Relaxed structures from a DFT study of these cases:
- Si in place of one W atom in the top plane of the W(100) surface
- Si in place of one W atom 1.5 Å below the W(100) surface
- Si in place of one W atom 3.1 Å below the W(100) surface
- Si in place of one W atom 4.6 Å below the W(100) surface

They can include metastable forms, forms that only their symmetry keeps from distorting, and reference structures, such as a clean host or a free molecule. Many lattices were held, and may come from another functional. Learned potentials proposed many of the starting structures, and made any amorphous part.

A slab (1 Si and 55 W atoms), relaxed in rev-vdW-DF2 with the first 16 atoms held:
56
Lattice="8.9724 0 0 0 8.9724 0 0 0 23" pbc="T T F"
W 2.243 0 5.5
W 6.729 0 5.5
W 0 2.243 5.5
W 4.486 2.243 5.5
W 2.243 4.486 5.5
W 6.729 4.486 5.5
W 0 6.729 5.5
W 4.486 6.729 5.5
W 0 0 7.086
W 4.486 0 7.086
W 2.243 2.243 7.086
W 6.729 2.243 7.086
W 0 4.486 7.086
W 4.486 4.486 7.086
W 2.243 6.729 7.086
W 6.729 6.729 7.086
W 2.245 0 8.652
W 6.731 0.001 8.661
W 4.487 2.243 8.673
W 8.971 2.243 8.667
W 2.245 4.487 8.652
W 6.731 4.485 8.661
W 4.487 6.729 8.657
W 8.971 6.729 8.662
W 6.729 6.729 10.249
W 0.001 0.001 10.251
W 4.489 0.004 10.254
W 2.248 2.243 10.25
W 6.725 2.243 10.252
W 0.001 4.485 10.251
W 4.489 4.482 10.254
W 2.243 6.729 10.254
W 6.732 0.006 11.821
W 4.469 2.243 11.849
W 8.966 2.243 11.81
W 2.259 4.492 11.794
W 6.732 4.48 11.821
W 0.007 6.729 11.823
W 4.468 6.729 11.79
W 2.259 8.967 11.794
W 2.199 2.243 13.414
W 6.696 2.243 13.436
W 0.048 4.493 13.42
W 4.481 4.512 13.447
W 6.696 6.729 13.4
W 4.481 8.947 13.447
W 0.048 8.966 13.419
W 2.255 6.729 13.493
W 2.274 0.031 14.826
Si 4.427 2.243 14.779
W 2.274 4.456 14.826
W 4.507 6.73 14.834
W 8.76 2.243 14.874
W 6.984 4.543 14.901
W 8.731 6.73 14.905
W 6.984 8.915 14.901

A slab (1 Si and 55 W atoms), relaxed in rev-vdW-DF2 with the first 16 atoms held:
56
Lattice="8.9724 0 0 0 8.9724 0 0 0 23" pbc="T T F"
W 2.243 0 5.5
W 6.729 0 5.5
W 0 2.243 5.5
W 4.486 2.243 5.5
W 2.243 4.486 5.5
W 6.729 4.486 5.5
W 0 6.729 5.5
W 4.486 6.729 5.5
W 0 0 7.086
W 4.486 0 7.086
W 2.243 2.243 7.086
W 6.729 2.243 7.086
W 0 4.486 7.086
W 4.486 4.486 7.086
W 2.243 6.729 7.086
W 6.729 6.729 7.086
W 6.729 0.002 8.658
W 0.006 2.243 8.653
W 4.481 2.243 8.653
W 2.243 4.478 8.66
W 6.729 4.482 8.662
W 0.001 6.732 8.66
W 4.485 6.732 8.66
W 2.243 8.97 8.662
W 4.488 0.006 10.247
W 8.971 0.006 10.247
W 6.729 2.241 10.249
W 0.003 4.49 10.243
W 4.483 4.49 10.243
W 2.243 6.715 10.242
W 6.729 6.731 10.242
W 2.243 2.244 10.284
W 4.513 2.272 11.803
W 8.946 2.272 11.803
W 2.243 4.463 11.825
W 6.729 4.481 11.809
W 0.002 6.753 11.813
W 4.484 6.753 11.813
W 2.243 8.925 11.817
W 6.729 8.956 11.822
W 0.027 0.075 13.438
W 4.46 0.075 13.437
Si 2.243 1.992 13.35
W 6.729 2.202 13.431
W 4.525 4.554 13.387
W 8.934 4.554 13.387
W 2.243 6.664 13.417
W 6.729 6.714 13.402
W 2.243 4.011 14.726
W 0.029 2.453 14.822
W 4.457 2.453 14.821
W 6.729 4.243 14.88
W 0.007 6.98 14.887
W 4.479 6.979 14.887
W 2.243 8.669 14.923
W 6.729 8.701 14.889

A slab (1 Si and 55 W atoms), relaxed in rev-vdW-DF2 with the first 16 atoms held:
56
Lattice="8.9724 0 0 0 8.9724 0 0 0 23" pbc="T T F"
W 2.243 0 5.5
W 6.729 0 5.5
W 0 2.243 5.5
W 4.486 2.243 5.5
W 2.243 4.486 5.5
W 6.729 4.486 5.5
W 0 6.729 5.5
W 4.486 6.729 5.5
W 0 0 7.086
W 4.486 0 7.086
W 2.243 2.243 7.086
W 6.729 2.243 7.086
W 0 4.486 7.086
W 4.486 4.486 7.086
W 2.243 6.729 7.086
W 6.729 6.729 7.086
W 2.243 0.001 8.666
W 6.729 0.001 8.657
W 0.006 2.243 8.653
W 4.48 2.243 8.653
W 2.243 4.485 8.666
W 6.729 4.486 8.657
W 0.002 6.729 8.655
W 4.485 6.729 8.655
W 6.729 2.243 10.233
W 0.001 4.493 10.248
W 4.485 4.493 10.247
W 0.001 8.966 10.247
W 4.485 8.966 10.247
W 2.243 2.243 10.26
W 2.243 6.729 10.257
W 6.729 6.73 10.252
W 4.533 2.243 11.783
W 8.925 2.243 11.783
W 2.243 4.51 11.828
W 6.729 4.51 11.8
W 0.004 6.729 11.798
W 4.482 6.729 11.798
W 2.243 8.947 11.827
W 6.729 8.951 11.801
Si 2.242 2.241 13.019
W 6.729 2.248 13.402
W 4.51 4.523 13.435
W 8.949 4.524 13.435
W 4.511 8.934 13.433
W 8.947 8.934 13.433
W 2.243 6.729 13.507
W 6.729 6.729 13.483
W 2.243 0.544 14.795
W 0.139 2.237 14.821
W 4.348 2.237 14.822
W 2.243 3.935 14.795
W 6.728 4.328 14.85
W 0.019 6.729 14.834
W 4.469 6.729 14.834
W 6.728 0.181 14.854

A slab (1 Si and 55 W atoms), relaxed in rev-vdW-DF2 with the first 16 atoms held:
56
Lattice="8.9724 0 0 0 8.9724 0 0 0 23" pbc="T T F"
W 2.243 0 5.5
W 6.729 0 5.5
W 0 2.243 5.5
W 4.486 2.243 5.5
W 2.243 4.486 5.5
W 6.729 4.486 5.5
W 0 6.729 5.5
W 4.486 6.729 5.5
W 0 0 7.086
W 4.486 0 7.086
W 2.243 2.243 7.086
W 6.729 2.243 7.086
W 0 4.486 7.086
W 4.486 4.486 7.086
W 2.243 6.729 7.086
W 6.729 6.729 7.086
W 2.247 0 8.672
W 6.73 0 8.659
W 0.001 2.246 8.657
W 4.48 2.246 8.66
W 2.242 4.486 8.684
W 6.731 4.486 8.671
W 0.001 6.726 8.657
W 4.48 6.727 8.66
W 4.492 0 10.243
W 8.968 0 10.239
W 2.241 2.24 10.242
W 6.728 2.24 10.243
W 4.495 4.486 10.241
W 8.97 4.486 10.242
W 2.24 6.732 10.243
W 6.728 6.733 10.243
W 2.256 0 11.806
W 6.742 0 11.814
W 8.958 2.241 11.808
W 4.468 2.256 11.81
Si 2.283 4.487 11.761
W 6.753 4.486 11.811
W 4.467 6.716 11.811
W 8.958 6.732 11.808
W 0.039 0 13.413
W 4.525 0 13.416
W 2.213 2.243 13.396
W 6.698 2.24 13.421
W 0.043 4.486 13.396
W 4.547 4.486 13.413
W 2.213 6.73 13.397
W 6.698 6.733 13.422
W 2.456 4.487 14.807
W 2.476 0.003 14.876
W 6.977 0.001 14.891
W 4.258 2.233 14.862
W 8.745 2.225 14.875
W 6.999 4.487 14.885
W 4.257 6.738 14.862
W 8.744 6.746 14.875

A slab (1 Si and 55 W atoms), relaxed in rev-vdW-DF2 with the first 16 atoms held:
56
Lattice="8.9724 0 0 0 8.9724 0 0 0 23" pbc="T T F"
W 2.243 0 5.5
W 6.729 0 5.5
W 0 2.243 5.5
W 4.486 2.243 5.5
W 2.243 4.486 5.5
W 6.729 4.486 5.5
W 0 6.729 5.5
W 4.486 6.729 5.5
W 0 0 7.086
W 4.486 0 7.086
W 2.243 2.243 7.086
W 6.729 2.243 7.086
W 0 4.486 7.086
W 4.486 4.486 7.086
W 2.243 6.729 7.086
W 6.729 6.729 7.086
W 2.246 0.002 8.653
W 6.732 0.004 8.658
W 4.488 2.243 8.657
W 8.966 2.243 8.658
W 2.246 4.484 8.653
W 6.732 4.482 8.658
W 4.486 6.729 8.654
W 8.968 6.729 8.656
W 2.242 2.243 10.24
W 6.728 2.243 10.243
W 0.017 4.501 10.237
W 4.478 4.495 10.238
Si 2.235 6.729 10.245
W 6.72 6.729 10.237
W 0.017 8.957 10.237
W 4.478 8.964 10.238
W 2.261 0.012 11.811
W 6.745 0.005 11.812
W 4.474 2.243 11.816
W 8.95 2.243 11.807
W 2.261 4.474 11.811
W 6.745 4.482 11.812
W 4.463 6.729 11.813
W 8.943 6.729 11.813
W 0.043 0.001 13.405
W 4.529 0.001 13.408
W 2.19 2.243 13.405
W 6.694 2.243 13.418
W 0.043 4.486 13.405
W 4.529 4.485 13.408
W 2.208 6.729 13.362
W 6.688 6.729 13.394
W 4.216 2.243 14.882
W 8.737 2.243 14.873
W 2.495 4.509 14.885
W 6.982 4.511 14.877
W 4.193 6.73 14.89
W 8.719 6.73 14.884
W 2.495 8.949 14.885
W 6.981 8.947 14.877
